Relaxed structures from a DFT study of a free-standing 1.24 nm diameter [111] nanowire of Nb (Im-3m); 19 atoms per repeat

They can include metastable forms, forms that only their symmetry keeps from distorting, and reference structures, such as a clean host or a free molecule. Many lattices were held, and may come from another functional.

A wire (19 Nb atoms), relaxed in PBEsol:
19
Lattice="2.8751 0 0 0 21.8 0 0 -10.9 18.8793" pbc="T F F"
Nb 0 5.45 4.883
Nb 1.986 2.908 5.037
Nb 0.889 7.992 5.037
Nb 0 1.504 7.161
Nb 0.988 4.14 7.17
Nb 1.887 6.76 7.17
Nb 0 9.396 7.161
Nb 0.889 0.366 9.44
Nb 1.887 2.83 9.44
Nb 0 5.45 9.44
Nb 0.988 8.07 9.44
Nb 1.986 10.534 9.44
Nb 0 1.504 11.718
Nb 0.988 4.14 11.709
Nb 1.887 6.76 11.709
Nb 0 9.396 11.718
Nb 1.986 2.908 13.842
Nb 0.889 7.992 13.842
Nb 0 5.45 13.996

A wire (19 Nb atoms), relaxed in r2SCAN:
19
Lattice="2.8751 0 0 0 21.8 0 0 -10.9 18.8793" pbc="T F F"
Nb 0 5.45 4.825
Nb 1.994 2.873 4.976
Nb 0.881 8.028 4.976
Nb 0 1.454 7.133
Nb 0.988 4.123 7.141
Nb 1.887 6.777 7.141
Nb 0 9.446 7.132
Nb 0.881 0.295 9.44
Nb 1.887 2.796 9.44
Nb 0 5.45 9.44
Nb 0.988 8.104 9.44
Nb 1.994 10.605 9.44
Nb 0 1.454 11.747
Nb 0.988 4.123 11.738
Nb 1.887 6.777 11.738
Nb 0 9.446 11.747
Nb 1.994 2.873 13.904
Nb 0.881 8.027 13.904
Nb 0 5.45 14.054

A wire (19 Nb atoms, net moment 2.8 μB), relaxed in r2SCAN:
19
Lattice="2.8751 0 0 0 21.8 0 0 -10.9 18.8793" pbc="T F F"
Nb 0 5.45 4.824
Nb 2.014 2.869 4.97
Nb 0.861 8.031 4.97
Nb 0 1.452 7.132
Nb 0.988 4.121 7.138
Nb 1.887 6.779 7.138
Nb 0 9.448 7.132
Nb 0.861 0.288 9.44
Nb 1.887 2.792 9.44
Nb 0 5.45 9.44
Nb 0.988 8.108 9.44
Nb 2.014 10.612 9.44
Nb 0 1.452 11.748
Nb 0.988 4.121 11.742
Nb 1.887 6.779 11.742
Nb 0 9.448 11.748
Nb 2.014 2.869 13.91
Nb 0.861 8.031 13.91
Nb 0 5.45 14.056
